Relaxed structures from a DFT study of an adlayer of NH2 on Al/Sc-terminated Al3Sc(111)

They can include metastable forms and reference structures, such as a clean host or a free molecule. Learned potentials proposed many of the starting structures, and made any amorphous part.

A slab (Al48H16N8Sc16), relaxed in rev-vdW-DF2 with the first 32 atoms held:
88
Lattice="11.5808 0 0 -5.7904 10.0292 0 0 0 25" pbc="T T F"
Sc 0 0 6
Al 2.895 0 6
Sc 5.79 0 6
Al 8.686 0 6
Al -1.448 2.507 6
Al 1.448 2.507 6
Al 4.343 2.507 6
Al 7.238 2.507 6
Sc -2.895 5.015 6
Al 0 5.015 6
Sc 2.895 5.015 6
Al 5.79 5.015 6
Al -4.343 7.522 6
Al -1.448 7.522 6
Al 1.448 7.522 6
Al 4.343 7.522 6
Al 1.448 0.836 8.364
Al 4.343 0.836 8.364
Al 7.238 0.836 8.364
Al 10.133 0.836 8.364
Sc 0 3.343 8.364
Al 2.895 3.343 8.364
Sc 5.79 3.343 8.364
Al 8.686 3.343 8.364
Al -1.448 5.85 8.364
Al 1.448 5.85 8.364
Al 4.343 5.85 8.364
Al 7.238 5.85 8.364
Sc -2.895 8.358 8.364
Al 0 8.358 8.364
Sc 2.895 8.358 8.364
Al 5.79 8.358 8.364
Al 0.031 1.642 10.669
Al 5.821 1.597 10.698
Sc 8.727 1.686 10.738
Al 2.939 6.64 10.717
Sc 5.8 6.676 10.681
Al -4.375 9.194 10.683
Sc 2.923 1.658 10.763
Al 4.335 4.149 10.753
Al -1.472 4.183 10.771
Al 1.45 4.168 10.756
Al 7.228 4.179 10.808
Al -2.89 6.651 10.762
Sc 0.033 6.704 10.792
Al -1.485 9.199 10.789
Al 1.435 9.185 10.769
Al 4.286 9.173 10.782
Al -4.381 7.716 12.948
Al 1.303 2.381 12.955
Al 7.08 2.389 12.967
Al 0.101 4.991 13.012
Al -1.583 7.448 13.01
Sc 11.474 0.009 13.108
Al 8.661 0.109 13.132
Al -1.356 2.639 13.075
Al 4.425 2.602 13.088
Al 5.783 5.058 13.099
Al 4.332 7.407 13.058
Al 1.601 7.656 13.102
Al 2.79 0.011 13.246
Sc 2.888 4.959 13.222
Sc 8.631 5.006 13.321
Sc -0.074 9.974 13.253
N 9.854 0.08 14.691
N 9.472 3.347 14.708
N 3.679 3.377 14.707
N 1.075 5.125 14.676
N 6.824 5.136 14.729
N -1.886 6.582 14.704
N 0.81 8.395 14.713
N 4.009 0.099 14.761
H 8.738 2.831 15.208
H 2.945 2.885 15.231
H 1.11 5.989 15.229
H 0.069 7.926 15.246
H 9.848 0.911 15.291
H 3.976 0.958 15.319
H 1.063 4.326 15.32
H 6.694 5.986 15.291
H -1.148 6.138 15.261
H -2.594 6.964 15.341
H 3.998 9.28 15.288
H -1.444 3.704 15.405
H 4.351 3.755 15.385
H 6.753 4.326 15.355
H 1.461 8.816 15.383
H -1.861 9.342 15.415

A slab (Al48H16N8Sc16), relaxed in rev-vdW-DF2 with the first 32 atoms held:
88
Lattice="11.5808 0 0 -5.7904 10.0292 0 0 0 25" pbc="T T F"
Sc 0 0 6
Al 2.895 0 6
Sc 5.79 0 6
Al 8.686 0 6
Al -1.448 2.507 6
Al 1.448 2.507 6
Al 4.343 2.507 6
Al 7.238 2.507 6
Sc -2.895 5.015 6
Al 0 5.015 6
Sc 2.895 5.015 6
Al 5.79 5.015 6
Al -4.343 7.522 6
Al -1.448 7.522 6
Al 1.448 7.522 6
Al 4.343 7.522 6
Al 1.448 0.836 8.364
Al 4.343 0.836 8.364
Al 7.238 0.836 8.364
Al 10.133 0.836 8.364
Sc 0 3.343 8.364
Al 2.895 3.343 8.364
Sc 5.79 3.343 8.364
Al 8.686 3.343 8.364
Al -1.448 5.85 8.364
Al 1.448 5.85 8.364
Al 4.343 5.85 8.364
Al 7.238 5.85 8.364
Sc -2.895 8.358 8.364
Al 0 8.358 8.364
Sc 2.895 8.358 8.364
Al 5.79 8.358 8.364
Al 0.016 1.602 10.695
Sc 2.903 1.669 10.723
Al 5.813 1.671 10.741
Al -1.439 4.142 10.733
Al 7.248 4.198 10.682
Al -2.855 6.665 10.707
Sc 0.001 6.676 10.684
Al 1.393 9.21 10.696
Sc 8.684 1.679 10.827
Al 1.435 4.184 10.8
Al 4.324 4.199 10.768
Al 2.89 6.67 10.757
Sc 5.807 6.702 10.754
Al -4.343 9.15 10.807
Al -1.473 9.197 10.811
Al 4.33 9.211 10.751
Al 1.281 2.378 12.958
Al 4.323 2.645 12.987
Al 5.961 4.958 12.97
Al 4.22 7.451 12.991
Al 1.389 7.71 12.953
Al 2.881 0.044 13.115
Al 7.105 2.524 13.093
Al -1.368 2.602 13.104
Sc -2.851 4.962 13.098
Al 0.01 5.077 13.084
Al -1.486 7.436 13.067
Al 2.91 9.929 13.1
Sc 5.718 0.063 13.239
Al -4.253 7.484 13.242
Sc 5.745 9.933 13.247
Sc 2.84 5.029 13.307
N 3.965 0.07 14.726
N 9.741 0.118 14.723
N 6.773 1.512 14.714
N 3.716 3.35 14.674
N 9.467 3.479 14.694
N 1.035 5.104 14.726
N 3.915 6.576 14.681
N 6.597 8.453 14.766
H 7.527 1.058 15.24
H 2.982 2.886 15.222
H 8.714 3.047 15.24
H 4.684 6.162 15.222
H 3.907 0.892 15.339
H 9.766 0.995 15.253
H 4.414 3.739 15.319
H 0.948 4.281 15.333
H 0.924 5.944 15.307
H 3.231 6.975 15.334
H 5.91 7.959 15.347
H -1.869 9.259 15.31
H 6.116 1.915 15.391
H -1.434 3.875 15.352
H -4.265 8.823 15.395
H 3.939 9.376 15.4

A slab (Al48H20N10Sc16), relaxed in rev-vdW-DF2 with the first 32 atoms held:
94
Lattice="11.5808 0 0 -5.7904 10.0292 0 0 0 25" pbc="T T F"
Sc 0 0 6
Al 2.895 0 6
Sc 5.79 0 6
Al 8.686 0 6
Al -1.448 2.507 6
Al 1.448 2.507 6
Al 4.343 2.507 6
Al 7.238 2.507 6
Sc -2.895 5.015 6
Al 0 5.015 6
Sc 2.895 5.015 6
Al 5.79 5.015 6
Al -4.343 7.522 6
Al -1.448 7.522 6
Al 1.448 7.522 6
Al 4.343 7.522 6
Al 1.448 0.836 8.364
Al 4.343 0.836 8.364
Al 7.238 0.836 8.364
Al 10.133 0.836 8.364
Sc 0 3.343 8.364
Al 2.895 3.343 8.364
Sc 5.79 3.343 8.364
Al 8.686 3.343 8.364
Al -1.448 5.85 8.364
Al 1.448 5.85 8.364
Al 4.343 5.85 8.364
Al 7.238 5.85 8.364
Sc -2.895 8.358 8.364
Al 0 8.358 8.364
Sc 2.895 8.358 8.364
Al 5.79 8.358 8.364
Sc 2.892 1.65 10.72
Sc 8.682 1.65 10.721
Al -1.509 4.175 10.686
Al 4.282 4.175 10.686
Al -2.895 6.651 10.717
Al 2.895 6.651 10.717
Al -4.409 9.201 10.725
Al -1.422 9.229 10.738
Al 1.381 9.202 10.725
Al 4.368 9.229 10.737
Al 0.017 1.683 10.786
Al 5.808 1.683 10.786
Al 1.432 4.189 10.755
Al 7.222 4.19 10.754
Sc -0.014 6.665 10.779
Sc 5.777 6.665 10.779
Al -1.471 2.69 12.96
Al 4.32 2.69 12.96
Al -1.566 7.469 12.991
Al 4.224 7.469 12.991
Al -4.36 7.668 12.989
Al 1.431 7.668 12.99
Al -2.798 9.945 12.987
Al 2.993 9.945 12.987
Al 1.506 2.472 13.087
Al 7.295 2.472 13.087
Al 0.038 4.888 13.077
Al 5.829 4.888 13.077
Sc 2.852 5.058 13.194
Sc 8.642 5.058 13.193
Sc 0.001 0.051 13.274
Sc 5.792 0.051 13.274
N 3.91 0.108 14.678
N 9.701 0.109 14.679
N 0.988 1.566 14.714
N 6.778 1.567 14.714
N 1.085 5.114 14.699
N 6.876 5.113 14.699
N -1.895 6.548 14.669
N 3.896 6.546 14.669
N 0.838 8.372 14.689
N 6.63 8.371 14.689
H 3.881 0.986 15.212
H 9.672 0.987 15.211
H 1.071 5.982 15.246
H 6.864 5.981 15.247
H -1.158 6.084 15.21
H 4.634 6.082 15.21
H 0.082 7.958 15.245
H 5.873 7.957 15.245
H 1.731 1.195 15.316
H 7.522 1.196 15.316
H 0.302 2.046 15.307
H 6.093 2.046 15.307
H -2.587 6.921 15.329
H 3.205 6.919 15.33
H -4.279 8.804 15.331
H 1.511 8.804 15.332
H -1.853 9.357 15.346
H 3.937 9.358 15.346
H 1.079 4.325 15.354
H 6.869 4.324 15.354

A slab (Al48H20N10Sc16), relaxed in rev-vdW-DF2 with the first 32 atoms held:
94
Lattice="11.5808 0 0 -5.7904 10.0292 0 0 0 25" pbc="T T F"
Sc 0 0 6
Al 2.895 0 6
Sc 5.79 0 6
Al 8.686 0 6
Al -1.448 2.507 6
Al 1.448 2.507 6
Al 4.343 2.507 6
Al 7.238 2.507 6
Sc -2.895 5.015 6
Al 0 5.015 6
Sc 2.895 5.015 6
Al 5.79 5.015 6
Al -4.343 7.522 6
Al -1.448 7.522 6
Al 1.448 7.522 6
Al 4.343 7.522 6
Al 1.448 0.836 8.364
Al 4.343 0.836 8.364
Al 7.238 0.836 8.364
Al 10.133 0.836 8.364
Sc 0 3.343 8.364
Al 2.895 3.343 8.364
Sc 5.79 3.343 8.364
Al 8.686 3.343 8.364
Al -1.448 5.85 8.364
Al 1.448 5.85 8.364
Al 4.343 5.85 8.364
Al 7.238 5.85 8.364
Sc -2.895 8.358 8.364
Al 0 8.358 8.364
Sc 2.895 8.358 8.364
Al 5.79 8.358 8.364
Al 0.043 1.652 10.71
Sc 2.901 1.659 10.676
Al 4.295 4.177 10.683
Al -2.889 6.62 10.735
Al 2.898 6.652 10.711
Al -4.387 9.188 10.721
Al 1.382 9.217 10.728
Al 4.35 9.22 10.718
Al 5.799 1.658 10.752
Sc 8.714 1.676 10.782
Al -1.477 4.167 10.758
Al 1.44 4.171 10.766
Al 7.244 4.196 10.765
Sc -0.01 6.695 10.761
Sc 5.778 6.67 10.777
Al -1.454 9.23 10.77
Al 4.298 2.675 12.946
Al 7.141 2.44 13.002
Al 0.094 4.973 12.999
Al -1.595 7.47 12.997
Al 4.212 7.463 12.969
Al -4.34 7.657 12.996
Al 1.437 7.682 12.973
Al 2.991 9.971 12.987
Al 2.892 0.028 13.073
Al 1.443 2.415 13.063
Al -1.316 2.624 13.093
Al 5.825 4.901 13.078
Sc 2.864 5.043 13.191
Sc 5.774 10.017 13.178
Sc 5.728 0.041 13.27
Sc 8.672 4.994 13.272
N 3.921 0.082 14.716
N 9.751 0.093 14.663
N 6.793 1.573 14.69
N 9.501 3.353 14.716
N 1.067 5.123 14.669
N 6.828 5.151 14.711
N -1.866 6.581 14.693
N 3.882 6.567 14.658
N 0.842 8.38 14.67
N 6.617 8.424 14.673
H 9.775 0.961 15.21
H 8.748 2.893 15.238
H 1.071 5.979 15.236
H 6.819 6.03 15.239
H -1.119 6.143 15.244
H 4.62 6.109 15.206
H 0.088 7.964 15.227
H 5.873 8.005 15.244
H 3.797 0.928 15.287
H 7.522 1.123 15.256
H 6.089 1.974 15.318
H 1.074 4.31 15.293
H -2.576 6.933 15.344
H 3.182 6.94 15.308
H 1.513 8.816 15.311
H -4.287 8.866 15.303
H -1.908 9.301 15.345
H 3.987 9.332 15.316
H -1.415 3.739 15.395
H 6.816 4.378 15.386

A slab (Al48H20N10Sc16), relaxed in rev-vdW-DF2 with the first 32 atoms held:
94
Lattice="11.5808 0 0 -5.7904 10.0292 0 0 0 25" pbc="T T F"
Sc 0 0 6
Al 2.895 0 6
Sc 5.79 0 6
Al 8.686 0 6
Al -1.448 2.507 6
Al 1.448 2.507 6
Al 4.343 2.507 6
Al 7.238 2.507 6
Sc -2.895 5.015 6
Al 0 5.015 6
Sc 2.895 5.015 6
Al 5.79 5.015 6
Al -4.343 7.522 6
Al -1.448 7.522 6
Al 1.448 7.522 6
Al 4.343 7.522 6
Al 1.448 0.836 8.364
Al 4.343 0.836 8.364
Al 7.238 0.836 8.364
Al 10.133 0.836 8.364
Sc 0 3.343 8.364
Al 2.895 3.343 8.364
Sc 5.79 3.343 8.364
Al 8.686 3.343 8.364
Al -1.448 5.85 8.364
Al 1.448 5.85 8.364
Al 4.343 5.85 8.364
Al 7.238 5.85 8.364
Sc -2.895 8.358 8.364
Al 0 8.358 8.364
Sc 2.895 8.358 8.364
Al 5.79 8.358 8.364
Sc 2.876 1.633 10.735
Al 0.027 1.669 10.741
Al -1.515 4.197 10.73
Al 1.465 4.202 10.734
Al 4.281 4.165 10.68
Sc 5.771 6.647 10.735
Al 2.922 6.684 10.741
Al -4.404 9.18 10.68
Al 1.38 9.212 10.73
Al 4.36 9.217 10.734
Al 5.777 1.651 10.761
Sc 8.69 1.668 10.764
Al 7.227 4.197 10.761
Al -2.908 6.666 10.761
Sc 0.004 6.682 10.764
Al -1.458 9.211 10.761
Al 7.131 2.438 13.001
Al -1.435 2.663 12.987
Al 4.3 2.685 12.958
Al 0.109 4.929 12.989
Al -1.554 7.452 13.001
Al -4.386 7.7 12.958
Al 1.46 7.677 12.987
Al 3.004 9.944 12.989
Al 1.485 2.478 13.082
Al 5.812 4.887 13.078
Al 4.38 7.492 13.081
Al -2.874 9.902 13.078
Sc -0.002 0.071 13.193
Sc 2.893 5.085 13.193
Sc 5.744 0.013 13.271
Sc 8.639 5.028 13.27
N 3.923 0.143 14.71
N 9.753 0.068 14.672
N 0.951 1.531 14.699
N 6.818 1.548 14.684
N 9.524 3.344 14.687
N 1.067 5.083 14.672
N 6.818 5.158 14.71
N 3.847 6.546 14.698
N -1.867 6.562 14.683
N 0.838 8.358 14.687
H 9.766 0.92 15.244
H 3.871 1.038 15.211
H 7.562 1.105 15.234
H 8.771 2.916 15.237
H 1.08 5.935 15.244
H -1.123 6.119 15.234
H 6.767 6.054 15.211
H 0.085 7.931 15.237
H 1.691 1.127 15.282
H 0.269 1.975 15.322
H 6.128 1.952 15.327
H -1.396 3.787 15.334
H 1.122 4.274 15.299
H 4.588 6.142 15.281
H -2.558 6.965 15.326
H 3.164 6.99 15.322
H 1.499 8.801 15.334
H 4.018 9.289 15.299
H 6.781 4.403 15.405
H -1.905 9.416 15.405

A slab (Al48H20N10Sc16), relaxed in rev-vdW-DF2 with the first 32 atoms held:
94
Lattice="11.5808 0 0 -5.7904 10.0292 0 0 0 25" pbc="T T F"
Sc 0 0 6
Al 2.895 0 6
Sc 5.79 0 6
Al 8.686 0 6
Al -1.448 2.507 6
Al 1.448 2.507 6
Al 4.343 2.507 6
Al 7.238 2.507 6
Sc -2.895 5.015 6
Al 0 5.015 6
Sc 2.895 5.015 6
Al 5.79 5.015 6
Al -4.343 7.522 6
Al -1.448 7.522 6
Al 1.448 7.522 6
Al 4.343 7.522 6
Al 1.448 0.836 8.364
Al 4.343 0.836 8.364
Al 7.238 0.836 8.364
Al 10.133 0.836 8.364
Sc 0 3.343 8.364
Al 2.895 3.343 8.364
Sc 5.79 3.343 8.364
Al 8.686 3.343 8.364
Al -1.448 5.85 8.364
Al 1.448 5.85 8.364
Al 4.343 5.85 8.364
Al 7.238 5.85 8.364
Sc -2.895 8.358 8.364
Al 0 8.358 8.364
Sc 2.895 8.358 8.364
Al 5.79 8.358 8.364
Al 0.004 1.618 10.737
Al 5.809 1.688 10.735
Al -1.49 4.17 10.705
Al 1.486 4.215 10.733
Al 7.257 4.223 10.687
Sc -0.01 6.666 10.716
Sc 5.78 6.702 10.722
Al -1.423 9.23 10.731
Al 1.395 9.208 10.692
Sc 2.889 1.664 10.763
Sc 8.662 1.676 10.799
Al 4.326 4.197 10.754
Al -2.868 6.687 10.767
Al 2.892 6.68 10.756
Al -4.393 9.181 10.764
Al 4.334 9.232 10.751
Al 5.961 4.96 12.949
Al 1.322 2.441 12.99
Al -1.449 2.631 13.003
Al 4.32 2.647 12.985
Al 0.108 4.927 12.97
Al 4.23 7.478 12.992
Al 1.406 7.717 12.966
Al -2.796 9.919 12.995
Al 7.119 2.549 13.077
Al -1.412 7.497 13.079
Al 7.21 7.538 13.079
Al 2.928 9.932 13.088
Sc 5.769 0.077 13.191
Sc -2.827 5.034 13.187
Sc 2.896 5.045 13.262
Sc 5.771 9.999 13.272
N 3.951 0.086 14.68
N 9.726 0.126 14.723
N 6.779 1.523 14.694
N 1.021 1.563 14.683
N 3.727 3.361 14.675
N 9.519 3.395 14.683
N 1.011 5.137 14.667
N -1.968 6.555 14.692
N 3.93 6.582 14.675
N 6.648 8.391 14.723
H 3.951 0.943 15.245
H 1.763 1.113 15.23
H 7.535 1.068 15.217
H 2.976 2.939 15.233
H 8.743 3.007 15.23
H 0.972 6.019 15.192
H 4.704 6.168 15.211
H 9.73 1.004 15.252
H 0.319 1.928 15.335
H -1.391 3.818 15.334
H 4.427 3.762 15.308
H 1.037 4.359 15.337
H -1.235 6.185 15.309
H -2.678 6.999 15.282
H 3.251 6.987 15.33
H 5.957 7.922 15.318
H -4.219 8.802 15.333
H -1.766 9.312 15.312
H 6.127 1.932 15.373
H 3.919 9.379 15.394

A slab (Al48H24N12Sc16), relaxed in rev-vdW-DF2 with the first 32 atoms held:
100
Lattice="11.5808 0 0 -5.7904 10.0292 0 0 0 25" pbc="T T F"
Sc 0 0 6
Al 2.895 0 6
Sc 5.79 0 6
Al 8.686 0 6
Al -1.448 2.507 6
Al 1.448 2.507 6
Al 4.343 2.507 6
Al 7.238 2.507 6
Sc -2.895 5.015 6
Al 0 5.015 6
Sc 2.895 5.015 6
Al 5.79 5.015 6
Al -4.343 7.522 6
Al -1.448 7.522 6
Al 1.448 7.522 6
Al 4.343 7.522 6
Al 1.448 0.836 8.364
Al 4.343 0.836 8.364
Al 7.238 0.836 8.364
Al 10.133 0.836 8.364
Sc 0 3.343 8.364
Al 2.895 3.343 8.364
Sc 5.79 3.343 8.364
Al 8.686 3.343 8.364
Al -1.448 5.85 8.364
Al 1.448 5.85 8.364
Al 4.343 5.85 8.364
Al 7.238 5.85 8.364
Sc -2.895 8.358 8.364
Al 0 8.358 8.364
Sc 2.895 8.358 8.364
Al 5.79 8.358 8.364
Al 0.018 1.631 10.719
Al 5.808 1.631 10.719
Al -1.496 4.187 10.72
Al 1.471 4.221 10.724
Al 4.294 4.187 10.72
Al 7.262 4.221 10.724
Al -2.877 6.646 10.719
Al 2.913 6.646 10.719
Al -4.392 9.202 10.72
Al -1.424 9.236 10.725
Al 1.399 9.202 10.72
Al 4.366 9.236 10.724
Sc 2.892 1.676 10.757
Sc 8.683 1.676 10.757
Sc -0.003 6.691 10.757
Sc 5.787 6.691 10.757
Al 1.324 2.458 12.976
Al 7.114 2.458 12.976
Al -1.442 2.644 12.982
Al 4.347 2.645 12.983
Al 0.099 4.948 12.983
Al 5.89 4.948 12.984
Al -1.572 7.472 12.976
Al 4.219 7.473 12.976
Al -4.338 7.66 12.983
Al 1.452 7.659 12.983
Al -2.796 9.963 12.983
Al 2.995 9.964 12.984
Sc 5.784 0.009 13.222
Sc 11.574 0.008 13.22
Sc 2.889 5.023 13.222
Sc 8.68 5.022 13.222
N 3.919 0.099 14.675
N 9.708 0.099 14.676
N 1.011 1.578 14.67
N 6.802 1.576 14.669
N 3.732 3.36 14.673
N 9.525 3.359 14.672
N 1.024 5.114 14.674
N 6.815 5.114 14.675
N -1.883 6.591 14.669
N 3.907 6.591 14.67
N 0.838 8.374 14.673
N 6.629 8.374 14.673
H 3.938 0.965 15.227
H 9.73 0.964 15.228
H 1.751 1.127 15.221
H 7.541 1.125 15.22
H 2.974 2.941 15.223
H 8.767 2.939 15.222
H 1.044 5.98 15.225
H 6.835 5.98 15.226
H -1.143 6.141 15.22
H 4.647 6.141 15.22
H 0.08 7.955 15.223
H 5.871 7.957 15.224
H 0.304 1.944 15.316
H 6.096 1.943 15.316
H -1.387 3.789 15.319
H 4.401 3.791 15.319
H 1.061 4.319 15.32
H 6.852 4.319 15.322
H -2.59 6.957 15.316
H 3.201 6.958 15.316
H -4.282 8.804 15.32
H 1.507 8.805 15.32
H -1.835 9.333 15.321
H 3.956 9.333 15.322

A slab (Al48H24N12Sc16), relaxed in rev-vdW-DF2 with the first 32 atoms held:
100
Lattice="11.5808 0 0 -5.7904 10.0292 0 0 0 25" pbc="T T F"
Sc 0 0 6
Al 2.895 0 6
Sc 5.79 0 6
Al 8.686 0 6
Al -1.448 2.507 6
Al 1.448 2.507 6
Al 4.343 2.507 6
Al 7.238 2.507 6
Sc -2.895 5.015 6
Al 0 5.015 6
Sc 2.895 5.015 6
Al 5.79 5.015 6
Al -4.343 7.522 6
Al -1.448 7.522 6
Al 1.448 7.522 6
Al 4.343 7.522 6
Al 1.448 0.836 8.364
Al 4.343 0.836 8.364
Al 7.238 0.836 8.364
Al 10.133 0.836 8.364
Sc 0 3.343 8.364
Al 2.895 3.343 8.364
Sc 5.79 3.343 8.364
Al 8.686 3.343 8.364
Al -1.448 5.85 8.364
Al 1.448 5.85 8.364
Al 4.343 5.85 8.364
Al 7.238 5.85 8.364
Sc -2.895 8.358 8.364
Al 0 8.358 8.364
Sc 2.895 8.358 8.364
Al 5.79 8.358 8.364
Al -2.884 6.598 10.64
Al 0.017 1.615 10.722
Al 5.805 1.621 10.718
Sc 8.686 1.66 10.739
Al 4.299 4.186 10.713
Al 7.266 4.202 10.728
Al 2.912 6.626 10.728
Al -4.358 9.183 10.748
Al 1.407 9.173 10.74
Al 4.382 9.222 10.726
Al -1.42 9.261 10.679
Sc 2.876 1.7 10.762
Al -1.465 4.187 10.771
Al 1.449 4.22 10.781
Sc 0.008 6.668 10.769
Sc 5.806 6.684 10.77
Al -1.653 7.582 12.733
Al 7.111 2.436 12.949
Al 1.287 2.494 13.007
Al -1.442 2.625 12.964
Al 4.358 2.629 12.957
Al 5.892 4.944 12.986
Al 4.232 7.463 12.979
Al -4.293 7.637 13.046
Al 1.46 7.617 13.016
Al -2.811 10.023 12.991
Al 3.002 9.953 12.969
Sc -5.78 10.028 13.233
Sc -0.019 9.989 13.239
Sc 2.913 5.01 13.253
Sc 8.676 5.013 13.252
Al -0.005 5.174 13.443
N 6.767 1.559 14.643
N 9.413 3.192 14.649
N 3.912 0.109 14.68
N 9.706 0.072 14.665
N 1.022 1.577 14.691
N 3.864 3.325 14.67
N 6.828 5.106 14.681
N -1.427 5.843 14.733
N 3.946 6.602 14.681
N 0.907 8.401 14.704
N 6.62 8.394 14.69
N 1.308 4.916 14.848
H -1.343 6.834 14.989
H 8.617 2.723 15.093
H 9.713 0.934 15.221
H 3.957 0.971 15.235
H 1.775 1.138 15.233
H 7.471 1.076 15.21
H 6.871 5.973 15.229
H 4.684 6.147 15.229
H 5.866 7.952 15.226
H 0.301 1.898 15.347
H 6.049 1.938 15.27
H 3.102 2.969 15.256
H 4.551 3.782 15.277
H 6.883 4.312 15.328
H 3.232 6.954 15.328
H 0.254 7.919 15.332
H 1.632 8.827 15.293
H -1.896 9.337 15.32
H 3.965 9.299 15.3
H -1.531 3.498 15.392
H 1.255 4.039 15.377
H -4.278 8.78 15.351
H 1.324 5.68 15.536
H -1.499 5.346 15.633

A slab (Al48H26N13Sc16), relaxed in rev-vdW-DF2 with the first 32 atoms held:
103
Lattice="11.5808 0 0 -5.7904 10.0292 0 0 0 25" pbc="T T F"
Sc 0 0 6
Al 2.895 0 6
Sc 5.79 0 6
Al 8.686 0 6
Al -1.448 2.507 6
Al 1.448 2.507 6
Al 4.343 2.507 6
Al 7.238 2.507 6
Sc -2.895 5.015 6
Al 0 5.015 6
Sc 2.895 5.015 6
Al 5.79 5.015 6
Al -4.343 7.522 6
Al -1.448 7.522 6
Al 1.448 7.522 6
Al 4.343 7.522 6
Al 1.448 0.836 8.364
Al 4.343 0.836 8.364
Al 7.238 0.836 8.364
Al 10.133 0.836 8.364
Sc 0 3.343 8.364
Al 2.895 3.343 8.364
Sc 5.79 3.343 8.364
Al 8.686 3.343 8.364
Al -1.448 5.85 8.364
Al 1.448 5.85 8.364
Al 4.343 5.85 8.364
Al 7.238 5.85 8.364
Sc -2.895 8.358 8.364
Al 0 8.358 8.364
Sc 2.895 8.358 8.364
Al 5.79 8.358 8.364
Al 0.005 1.627 10.684
Sc 2.887 1.641 10.716
Al 5.803 1.617 10.705
Sc 8.661 1.722 10.739
Al -1.477 4.202 10.696
Al 1.499 4.209 10.717
Al -2.877 6.63 10.719
Al 2.9 6.64 10.719
Al -4.407 9.169 10.712
Al -1.402 9.213 10.723
Al 4.328 9.253 10.69
Al 4.313 4.174 10.775
Al 7.241 4.225 10.775
Sc 5.792 6.649 10.789
Sc 0.039 6.689 10.817
Al 1.443 9.18 10.767
Al 4.269 7.585 12.81
Al 8.741 0.071 12.947
Al 1.307 2.439 12.914
Al -1.425 2.634 12.916
Al 4.357 2.566 12.93
Al -2.84 9.944 12.948
Al 7.078 2.486 13.004
Al 0.138 4.933 12.993
Al -1.596 7.485 12.966
Al -4.371 7.623 13.028
Sc 5.736 0.034 13.234
Sc 11.553 0.005 13.158
Sc -2.833 5.004 13.213
Al 1.349 7.673 13.202
Sc 2.933 4.943 13.308
Al 5.878 5.01 13.378
N 3.014 7.455 14.293
N 9.711 0.2 14.63
N 0.919 1.553 14.611
N 3.48 3.056 14.57
N -1.883 3.313 14.643
N 3.811 0.095 14.656
N 6.812 1.574 14.698
N 1.045 5.08 14.717
N -1.874 6.605 14.656
N 6.622 8.411 14.707
N 7.238 4.928 14.819
N 0.503 8.456 14.763
H 2.657 2.537 14.891
N 4.563 5.424 14.855
H 2.951 8.294 14.877
H 3.076 6.667 14.958
H 9.753 1.111 15.102
H 1.579 1.016 15.185
H 3.818 0.958 15.205
H 7.562 1.137 15.245
H 0.198 1.947 15.224
H 8.912 3.018 15.231
H -1.195 3.782 15.239
H -1.145 6.136 15.203
H 4.903 6.333 15.185
H -0.313 8.026 15.204
H 6.1 1.922 15.35
H 1.089 4.27 15.345
H 0.977 5.925 15.298
H -2.609 6.913 15.3
H 5.941 7.966 15.335
H -4.247 8.845 15.308
H -1.907 9.325 15.292
H 4.169 9.518 15.324
H 3.984 3.343 15.412
H 7.16 4.079 15.389
H 7.214 5.724 15.47
H 1.069 8.892 15.499
H 4.822 4.79 15.618

A slab (Al48H26N13Sc16), relaxed in rev-vdW-DF2 with the first 32 atoms held:
103
Lattice="11.5808 0 0 -5.7904 10.0292 0 0 0 25" pbc="T T F"
Sc 0 0 6
Al 2.895 0 6
Sc 5.79 0 6
Al 8.686 0 6
Al -1.448 2.507 6
Al 1.448 2.507 6
Al 4.343 2.507 6
Al 7.238 2.507 6
Sc -2.895 5.015 6
Al 0 5.015 6
Sc 2.895 5.015 6
Al 5.79 5.015 6
Al -4.343 7.522 6
Al -1.448 7.522 6
Al 1.448 7.522 6
Al 4.343 7.522 6
Al 1.448 0.836 8.364
Al 4.343 0.836 8.364
Al 7.238 0.836 8.364
Al 10.133 0.836 8.364
Sc 0 3.343 8.364
Al 2.895 3.343 8.364
Sc 5.79 3.343 8.364
Al 8.686 3.343 8.364
Al -1.448 5.85 8.364
Al 1.448 5.85 8.364
Al 4.343 5.85 8.364
Al 7.238 5.85 8.364
Sc -2.895 8.358 8.364
Al 0 8.358 8.364
Sc 2.895 8.358 8.364
Al 5.79 8.358 8.364
Al 0.006 1.628 10.698
Al 5.809 1.637 10.718
Sc 2.891 1.685 10.73
Al -1.494 4.154 10.743
Al 1.472 4.229 10.695
Al 4.292 4.23 10.694
Al 7.261 4.218 10.724
Al -2.879 6.641 10.705
Sc -0.001 6.686 10.744
Al 2.913 6.688 10.721
Al -4.37 9.2 10.663
Al -1.418 9.234 10.692
Al 4.323 9.211 10.727
Sc 5.772 6.723 10.795
Al 1.441 9.184 10.751
Sc 8.669 1.634 10.931
Al 1.335 2.466 12.946
Al 4.281 2.662 12.93
Al -1.538 7.477 12.923
Al -4.295 7.657 12.927
Al -2.806 9.975 12.908
Al 7.005 2.523 13.024
Al 0.127 4.984 12.966
Al 5.877 4.966 12.979
Al 1.448 7.647 12.976
Al -1.341 2.672 13.054
Al 4.291 7.399 13.148
Sc -5.763 10.021 13.09
Sc 5.758 0.042 13.176
Sc -2.882 5.023 13.215
Sc 2.876 5.019 13.198
Al 8.823 0.541 13.739
N 4.074 8.98 14.309
N 3.853 0.009 14.617
N 0.918 1.514 14.619
N 3.576 3.256 14.624
N -1.895 6.679 14.635
N 0.877 8.476 14.639
N 6.297 1.795 14.667
N -1.858 3.595 14.681
N 6.863 5.058 14.657
N 1.018 5.175 14.673
N 4.029 6.247 14.731
N -4.766 8.379 14.659
H 3.324 8.615 14.91
H 4.839 9.108 14.998
H 5.483 2.236 15.105
H 2.821 2.774 15.123
H 3.909 0.839 15.214
H 1.624 1.043 15.198
H 0.223 1.941 15.243
H -1.127 4.048 15.238
H 4.825 5.805 15.203
H 1.033 6.044 15.22
H -1.184 6.221 15.213
H -2.629 7.044 15.25
H 0.107 8.049 15.169
H -4.028 8.821 15.216
H -1.868 9.205 15.209
H 9.134 3.06 15.326
H 4.106 3.809 15.305
H 6.871 4.231 15.264
H 1.102 4.386 15.323
H 6.942 5.892 15.25
H 6.217 7.839 15.297
H 1.454 9.006 15.31
H 6.791 1.249 15.379
H 3.368 6.553 15.456
N 8.661 0.793 15.656
H 9.445 0.44 16.21
H 8.325 1.619 16.153
